Relaxed structures: Fd-3m Mg2GeO4(110) on I-43m Li3NbO4(110)

2 cells of Mg2GeO4(110) on 2 of Li3NbO4(110), with [001] along [001]; the film is strained by +1.7% and +1.7% in the plane and −0.9% along its normal. The learned potential PET-MAD placed the film on the substrate, for up to three pairs of terminations. DFT then relaxed up to 6 Å on each side of the interface, with the rest of the substrate held and the rest of the film rigid, and the same atoms of each slab alone.

The interface (28 Ge, 72 Li, 56 Mg, 24 Nb and 208 O atoms), relaxed in r2SCAN+rVV10:
388
Lattice="4.8263 6.8254 0 -9.6526 6.8254 0 0 0 53.76" pbc="T T F"
O -1.834 5.027 7.162
O -4.298 6.767 7.165
O 2.942 6.767 7.165
O -4.248 11.852 7.162
Li -2.736 3.428 7.374
Li -5.501 5.383 7.38
Li 1.738 5.383 7.38
Li -5.149 10.254 7.374
Nb -3.019 5.96 8.181
Nb -5.432 12.786 8.181
O -4.184 4.314 8.399
O -6.598 11.14 8.399
Li -0.711 4.368 8.639
Li -5.293 7.61 8.641
Li 1.947 7.61 8.641
Li -3.124 11.193 8.639
O -1.822 2.509 8.67
O -6.675 5.939 8.672
O 0.564 5.939 8.672
O -9.096 7.607 8.693
O -1.857 7.607 8.693
O -4.235 9.335 8.67
Li -7.689 9.596 8.833
Li -0.45 9.596 8.833
Nb -0.687 1.913 10.017
O 0.563 3.337 9.975
Li -3.118 3.368 10.021
Li -5.438 5.006 10.023
Li 1.801 5.006 10.023
O -1.857 5.27 10.006
Nb -7.617 6.813 10.016
O -4.063 6.83 10.006
Nb -0.377 6.813 10.016
O 3.177 6.83 10.006
O -6.689 8.466 9.976
O 0.55 8.466 9.976
Nb -3.1 8.739 10.017
Li -5.531 10.193 10.021
O -1.85 10.163 9.975
O -4.27 12.095 10.006
O -4.17 4.341 11.447
O 3.07 4.341 11.447
O -9.1 7.604 11.373
O -1.86 7.604 11.373
O -1.738 2.503 11.459
Li 1.899 2.685 11.465
O -6.712 6.02 11.46
O 0.528 6.02 11.46
O -4.151 9.328 11.459
Li -0.514 9.51 11.465
Li -0.517 4.251 11.648
Li -5.475 7.756 11.647
Li 1.764 7.756 11.647
Li -2.93 11.076 11.648
Nb -3.09 5.869 11.665
Nb 4.149 5.868 11.665
Li -2.925 3.306 12.873
Li -5.561 5.17 12.873
O -1.847 5.163 12.886
Li 1.679 5.17 12.873
O -4.17 6.805 12.886
O 3.07 6.805 12.886
Li -5.338 10.132 12.873
O -4.26 11.988 12.886
Li -0.734 1.757 13.05
O 0.657 3.392 13.037
Li -7.751 6.719 13.05
Li -0.512 6.719 13.05
O -6.673 8.575 13.037
Li -3.147 8.583 13.05
O 0.566 8.575 13.037
O -1.756 10.218 13.037
Nb 1.733 2.45 14.25
Nb -0.68 9.276 14.25
Li -0.655 4.345 14.303
Li -5.338 7.656 14.303
Li 1.902 7.656 14.303
Li -3.069 11.17 14.303
O 0.657 0.929 14.459
O -1.88 2.591 14.494
O -6.583 5.917 14.494
O 0.657 5.917 14.494
Li -2.925 6.102 14.487
Li 4.315 6.102 14.487
O -1.757 7.754 14.459
O -4.293 9.417 14.494
O -4.276 4.191 14.569
O 2.963 4.191 14.569
Li -0.655 1.549 15.917
Nb -2.785 3.413 15.917
O 0.762 3.413 15.917
O -1.88 5.055 15.917
Nb -5.507 5.338 15.917
Nb 1.733 5.337 15.917
Li -7.974 6.724 15.917
O -4.26 6.738 15.917
Li -0.734 6.724 15.917
O 2.979 6.738 15.917
Li -3.069 8.374 15.917
O -6.689 8.682 15.917
O 0.55 8.682 15.917
Nb -5.198 10.238 15.917
O -1.651 10.238 15.917
O -4.293 11.881 15.917
O -1.88 2.591 17.339
O -4.276 4.191 17.265
O 2.963 4.191 17.265
O -6.583 5.917 17.339
O 0.657 5.917 17.339
Li -2.925 6.102 17.346
Li 4.315 6.102 17.346
O -4.293 9.417 17.339
O 0.657 0.929 17.375
O -1.757 7.754 17.375
Li -0.655 4.345 17.531
Li -5.338 7.656 17.531
Li 1.902 7.656 17.531
Li -3.069 11.17 17.531
Nb 1.733 2.45 17.584
Nb -0.68 9.276 17.584
Li -0.734 1.757 18.784
O 0.657 3.392 18.797
Li -7.751 6.719 18.784
Li -0.512 6.719 18.784
O -6.673 8.575 18.797
Li -3.147 8.583 18.784
O 0.566 8.575 18.797
O -1.756 10.218 18.797
O -1.847 5.163 18.948
O -4.17 6.805 18.948
O 3.07 6.805 18.948
O -4.26 11.988 18.948
Li -2.925 3.306 18.96
Li -5.561 5.17 18.96
Li 1.679 5.17 18.96
Li -5.338 10.132 18.96
Li -0.525 4.246 20.204
Nb -3.093 5.864 20.167
Nb 4.151 5.872 20.163
Li -5.473 7.745 20.202
Li 1.752 7.773 20.189
Li -2.908 11.069 20.186
O -1.725 2.476 20.415
Li 1.904 2.694 20.382
O -4.168 4.343 20.377
O 3.073 4.347 20.379
O -6.743 6.024 20.413
O 0.522 6.032 20.369
O -1.853 7.617 20.425
O -4.14 9.329 20.363
Li -0.489 9.544 20.373
O 0.54 0.764 20.486
Li 1.763 5.027 21.81
O -1.852 5.277 21.811
O -4.063 6.84 21.804
Nb -0.395 6.851 21.805
O 0.562 8.489 21.846
Nb -3.061 8.736 21.796
Li -5.503 10.163 21.81
O -1.836 10.185 21.842
Nb -0.676 1.901 21.874
O 0.563 3.332 21.883
Li -3.094 3.377 21.87
Li -5.441 5.034 21.866
Nb -7.636 6.824 21.871
O 3.168 6.795 21.872
O -6.699 8.469 21.881
O -4.304 12.075 21.874
Li -0.429 9.633 23.028
Li 1.953 2.762 23.055
Li -0.69 4.414 23.132
O 0.567 5.979 23.135
Li -5.265 7.646 23.119
O -1.844 7.634 23.095
Li 1.914 7.619 23.125
O -4.207 9.352 23.124
Li -3.106 11.165 23.121
O 0.524 0.74 23.162
O -1.806 2.507 23.219
O -6.691 5.959 23.215
O 3.042 4.318 23.32
O -4.164 4.365 23.348
Nb -3.069 5.904 23.627
Nb -5.531 12.641 23.598
O -1.754 5.143 24.646
O -4.226 6.904 24.637
O 2.906 6.754 24.689
O -4.249 11.799 24.692
Li 1.191 5.584 24.803
Li -4.727 9.723 24.823
Li -2.185 3.371 24.873
Li -5.732 5.87 24.857
Mg 2.146 7.518 26.313
Mg -3.256 11.341 26.305
O -1.97 2.483 26.501
O -6.622 5.768 26.498
O 0.847 6.049 26.559
O -4.178 9.615 26.57
Mg -0.607 6.485 27.762
Mg -3.287 8.384 27.77
O 0.475 8.365 27.801
O -1.873 10.028 27.806
Ge -1.295 3.285 27.872
O 0.471 3.261 27.921
Mg 1.544 4.919 27.938
Ge -6.08 6.669 27.868
O 3.001 6.654 27.918
O -6.689 8.327 27.92
Mg -5.484 9.891 27.942
O -4.34 11.846 27.922
O -1.818 4.954 27.955
O -4.332 6.731 27.952
Ge -0.248 9.833 28.277
Ge -5.044 13.304 28.409
Mg -3.082 5.833 29.179
O -1.859 7.561 29.225
Mg -7.929 9.216 29.194
O -4.294 4.115 29.343
Mg 1.695 7.531 29.293
Mg -3.071 10.905 29.289
O -6.703 10.95 29.255
O -1.915 2.367 29.358
O -6.737 5.778 29.356
O 0.531 5.846 29.395
O -9.087 7.579 29.444
O -4.272 9.244 29.398
O 2.979 6.635 30.729
O 0.484 8.398 30.738
O -1.853 10.05 30.739
O -4.345 11.815 30.731
Mg -0.686 1.621 30.808
Mg -3.057 3.274 30.782
O 0.532 3.282 30.788
Mg -5.503 5.003 30.781
O -1.886 4.971 30.791
Ge -0.101 4.955 30.786
Mg -7.852 6.687 30.807
O -4.291 6.674 30.79
Ge -1.316 8.331 30.755
O -6.692 8.388 30.788
Ge -4.904 8.35 30.787
Ge -6.138 11.747 30.779
O -1.896 2.387 32.217
O -4.296 4.119 32.217
O -6.723 5.8 32.217
Mg -3.097 5.811 32.219
O 0.53 5.826 32.221
O -9.122 7.532 32.217
O -1.897 7.505 32.221
Mg 1.73 7.519 32.219
Mg -7.923 9.224 32.219
O -4.297 9.239 32.221
O -6.723 10.918 32.221
Mg -3.096 10.931 32.219
Ge -1.289 3.256 33.66
O 0.498 3.27 33.659
O -1.869 4.953 33.659
Mg 1.729 4.96 33.659
O 2.963 6.649 33.659
Ge -6.115 6.668 33.66
O -4.328 6.683 33.659
Mg -0.684 6.665 33.659
O -6.696 8.366 33.659
Mg -3.097 8.373 33.659
O 0.503 8.377 33.659
Mg -5.51 10.078 33.659
O -1.863 10.062 33.659
Ge -0.076 10.075 33.659
O -4.323 11.79 33.659
Ge -4.902 13.487 33.659
O -1.897 2.386 35.102
O -4.297 4.119 35.102
O -6.723 5.799 35.102
Mg -3.096 5.812 35.1
O 0.53 5.825 35.098
O -9.123 7.532 35.102
O -1.896 7.506 35.098
Mg 1.73 7.518 35.099
Mg -7.922 9.225 35.1
O -4.296 9.238 35.098
O -6.723 10.919 35.098
Mg -3.097 10.93 35.099
Mg -0.684 1.546 36.54
Mg -3.097 3.253 36.54
O 0.503 3.258 36.54
O -1.863 4.943 36.54
Mg -5.51 4.959 36.54
Ge -0.076 4.955 36.54
Mg -7.923 6.666 36.54
O -4.323 6.671 36.54
O 2.957 6.659 36.54
O -6.69 8.355 36.54
Ge -4.902 8.368 36.54
Ge -1.289 8.375 36.541
O 0.498 8.389 36.54
O -1.869 10.072 36.54
Ge -6.115 11.788 36.541
O -4.328 11.802 36.54
O -1.896 2.387 37.978
O -4.296 4.119 37.978
O -6.723 5.8 37.978
Mg -3.097 5.811 37.98
O 0.53 5.826 37.983
O -9.122 7.532 37.978
O -1.897 7.505 37.982
Mg 1.73 7.519 37.981
Mg -7.923 9.224 37.98
O -4.297 9.239 37.983
O -6.723 10.918 37.982
Mg -3.096 10.931 37.981
Ge -1.289 3.256 39.421
O 0.498 3.27 39.421
O -1.869 4.953 39.421
Mg 1.729 4.96 39.421
O 2.963 6.649 39.421
Ge -6.115 6.668 39.421
O -4.328 6.683 39.421
Mg -0.684 6.665 39.421
O -6.696 8.366 39.421
Mg -3.097 8.373 39.421
O 0.503 8.377 39.421
Mg -5.51 10.078 39.421
O -1.863 10.062 39.421
Ge -0.076 10.075 39.421
O -4.323 11.79 39.421
Ge -4.902 13.487 39.421
O -1.897 2.386 40.863
O -4.297 4.119 40.863
O -6.723 5.799 40.863
Mg -3.096 5.812 40.862
O 0.53 5.825 40.859
O -9.123 7.532 40.863
O -1.896 7.506 40.859
Mg 1.73 7.518 40.861
Mg -7.922 9.225 40.862
O -4.296 9.238 40.859
O -6.723 10.919 40.859
Mg -3.097 10.93 40.861
Mg -0.682 1.613 42.288
Mg -3.036 3.277 42.287
O 0.536 3.27 42.288
Ge -0.093 4.942 42.294
Mg -5.508 5.025 42.288
O -1.878 4.975 42.289
O 2.98 6.633 42.349
Mg -7.862 6.69 42.287
O -4.29 6.683 42.288
Ge -1.318 8.327 42.32
O -6.704 8.387 42.289
Ge -4.919 8.354 42.294
O 0.479 8.404 42.348
O -1.846 10.045 42.349
Ge -6.144 11.74 42.32
O -4.348 11.816 42.348
O -1.92 2.357 43.73
O -4.274 4.147 43.682
O -6.746 5.77 43.73
O 0.54 5.84 43.678
Mg 1.716 7.502 43.739
O -9.101 7.56 43.682
O -4.286 9.252 43.678
Mg -3.11 10.914 43.739
Mg -3.094 5.818 43.903
O -1.868 7.553 43.854
Mg -7.92 9.23 43.903
O -6.694 10.966 43.854
Ge -0.216 9.887 44.753
Ge -5.043 13.3 44.753
O 0.478 3.288 45.149
O -1.844 4.931 45.15
O -4.349 6.701 45.149
O -6.67 8.343 45.15
Ge -1.283 3.262 45.248
Mg 1.532 4.944 45.223
Mg -0.633 6.475 45.222
O 2.982 6.635 45.229
Ge -6.109 6.674 45.248
Mg -3.294 8.357 45.223
O 0.479 8.406 45.226
Mg -5.46 9.888 45.222
O -1.844 10.048 45.229
O -4.347 11.819 45.226
O 0.764 6.156 46.511
O -4.062 9.569 46.511
O -1.887 2.411 46.607
O -6.714 5.824 46.607
Mg 1.857 7.702 46.579
Mg -2.969 11.115 46.579

The strained slab of Fd-3m Mg2GeO4(110) alone (28 Ge, 56 Mg and 112 O atoms), relaxed in r2SCAN+rVV10:
196
Lattice="4.8263 6.8254 0 -9.6526 6.8254 0 0 0 33.6" pbc="T T F"
O -1.883 2.41 6.729
O -6.71 5.823 6.729
Mg 1.856 7.697 6.735
Mg -2.97 11.11 6.735
O 0.762 6.149 6.83
O -4.065 9.562 6.83
Ge -1.281 3.26 8.091
Mg 1.532 4.941 8.109
Mg -0.634 6.473 8.109
O 2.989 6.639 8.112
Ge -6.108 6.672 8.091
Mg -3.294 8.353 8.109
O 0.482 8.412 8.113
Mg -5.461 9.885 8.109
O -1.837 10.052 8.112
O -4.344 11.825 8.113
O 0.479 3.286 8.191
O -1.843 4.928 8.191
O -4.347 6.699 8.191
O -6.67 8.341 8.191
Ge -0.212 9.89 8.587
Ge -5.039 13.303 8.587
Mg -3.092 5.818 9.44
Mg -7.918 9.231 9.44
O -1.866 7.551 9.491
O -6.693 10.963 9.491
O -1.917 2.36 9.613
O -6.743 5.772 9.613
Mg 1.72 7.503 9.587
Mg -3.107 10.916 9.587
O -4.272 4.148 9.663
O 0.541 5.837 9.658
O -9.098 7.561 9.663
O -4.285 9.249 9.658
Ge -0.09 4.943 11.047
O 2.976 6.633 10.995
Ge -1.315 8.33 11.022
Ge -4.917 8.356 11.047
O 0.482 8.398 10.996
O -1.85 10.046 10.995
Ge -6.141 11.742 11.022
O -4.345 11.811 10.996
Mg -0.681 1.611 11.052
Mg -3.035 3.276 11.052
O 0.536 3.272 11.05
Mg -5.507 5.024 11.052
O -1.875 4.975 11.05
Mg -7.861 6.688 11.052
O -4.29 6.684 11.05
O -6.701 8.388 11.05
O -1.895 2.387 12.477
O -4.295 4.119 12.477
O -6.721 5.8 12.477
Mg -3.096 5.811 12.479
O 0.531 5.826 12.481
O -9.121 7.532 12.477
O -1.896 7.505 12.481
Mg 1.731 7.519 12.479
Mg -7.922 9.224 12.479
O -4.295 9.239 12.481
O -6.722 10.918 12.481
Mg -3.095 10.931 12.479
Ge -1.288 3.256 13.92
O 0.5 3.27 13.919
O -1.868 4.953 13.919
Mg 1.73 4.96 13.919
O 2.964 6.649 13.919
Ge -6.114 6.668 13.92
O -4.327 6.683 13.919
Mg -0.683 6.665 13.919
O -6.694 8.366 13.919
Mg -3.096 8.373 13.919
O 0.504 8.377 13.919
Mg -5.509 10.078 13.919
O -1.862 10.062 13.919
Ge -0.075 10.075 13.919
O -4.322 11.79 13.919
Ge -4.901 13.487 13.919
O -1.896 2.386 15.361
O -4.295 4.119 15.362
O -6.722 5.799 15.361
Mg -3.095 5.812 15.36
O 0.532 5.825 15.358
O -9.122 7.532 15.362
O -1.895 7.506 15.357
Mg 1.731 7.518 15.359
Mg -7.921 9.225 15.36
O -4.295 9.238 15.358
O -6.721 10.919 15.357
Mg -3.096 10.93 15.359
Mg -0.683 1.546 16.8
Mg -3.096 3.253 16.8
O 0.504 3.258 16.8
O -1.862 4.943 16.8
Mg -5.509 4.959 16.8
Ge -0.075 4.955 16.8
Mg -7.922 6.666 16.8
O -4.322 6.671 16.8
O 2.958 6.659 16.8
O -6.689 8.355 16.8
Ge -4.901 8.368 16.8
Ge -1.288 8.375 16.801
O 0.5 8.389 16.8
O -1.868 10.072 16.8
Ge -6.114 11.788 16.801
O -4.327 11.802 16.8
O -1.895 2.387 18.238
O -4.295 4.119 18.238
O -6.721 5.8 18.238
Mg -3.096 5.811 18.24
O 0.531 5.826 18.242
O -9.121 7.532 18.238
O -1.896 7.505 18.242
Mg 1.731 7.519 18.241
Mg -7.922 9.224 18.24
O -4.295 9.239 18.242
O -6.722 10.918 18.242
Mg -3.095 10.931 18.241
Ge -1.288 3.256 19.681
O 0.5 3.27 19.681
O -1.868 4.953 19.681
Mg 1.73 4.96 19.681
O 2.964 6.649 19.68
Ge -6.114 6.668 19.681
O -4.327 6.683 19.681
Mg -0.683 6.665 19.681
O -6.694 8.366 19.681
Mg -3.096 8.373 19.681
O 0.504 8.377 19.681
Mg -5.509 10.078 19.681
O -1.862 10.062 19.68
Ge -0.075 10.075 19.681
O -4.322 11.79 19.681
Ge -4.901 13.487 19.681
O -1.896 2.386 21.123
O -4.295 4.119 21.123
O -6.722 5.799 21.123
Mg -3.095 5.812 21.122
O 0.532 5.825 21.119
O -9.122 7.532 21.123
O -1.895 7.506 21.119
Mg 1.731 7.518 21.121
Mg -7.921 9.225 21.122
O -4.295 9.238 21.119
O -6.721 10.919 21.119
Mg -3.096 10.93 21.121
Mg -0.681 1.613 22.548
Mg -3.035 3.277 22.547
O 0.537 3.27 22.548
Mg -5.507 5.025 22.548
O -1.877 4.975 22.549
Mg -7.861 6.69 22.547
O -4.289 6.683 22.548
O -6.703 8.387 22.549
Ge -0.091 4.942 22.554
O 2.981 6.633 22.609
Ge -1.317 8.327 22.58
Ge -4.918 8.354 22.554
O 0.48 8.404 22.608
O -1.845 10.045 22.609
Ge -6.143 11.74 22.58
O -4.346 11.816 22.608
O -4.273 4.147 23.942
O 0.542 5.84 23.938
O -9.099 7.56 23.942
O -4.285 9.252 23.938
O -1.919 2.357 23.99
O -6.745 5.77 23.99
Mg 1.717 7.501 23.999
Mg -3.109 10.914 23.999
O -1.866 7.553 24.114
O -6.693 10.966 24.114
Mg -3.093 5.818 24.163
Mg -7.919 9.23 24.163
Ge -0.215 9.887 25.013
Ge -5.042 13.3 25.013
O 0.479 3.288 25.409
O -1.843 4.931 25.41
O -4.348 6.701 25.409
O -6.669 8.343 25.41
Ge -1.282 3.262 25.508
Mg 1.533 4.944 25.483
Mg -0.632 6.475 25.482
O 2.983 6.635 25.489
Ge -6.108 6.674 25.508
Mg -3.293 8.357 25.483
O 0.48 8.406 25.485
Mg -5.459 9.888 25.482
O -1.843 10.048 25.489
O -4.346 11.819 25.485
O 0.766 6.156 26.771
Mg 1.858 7.703 26.839
O -4.061 9.569 26.771
Mg -2.968 11.115 26.839
O -1.886 2.411 26.867
O -6.713 5.824 26.867
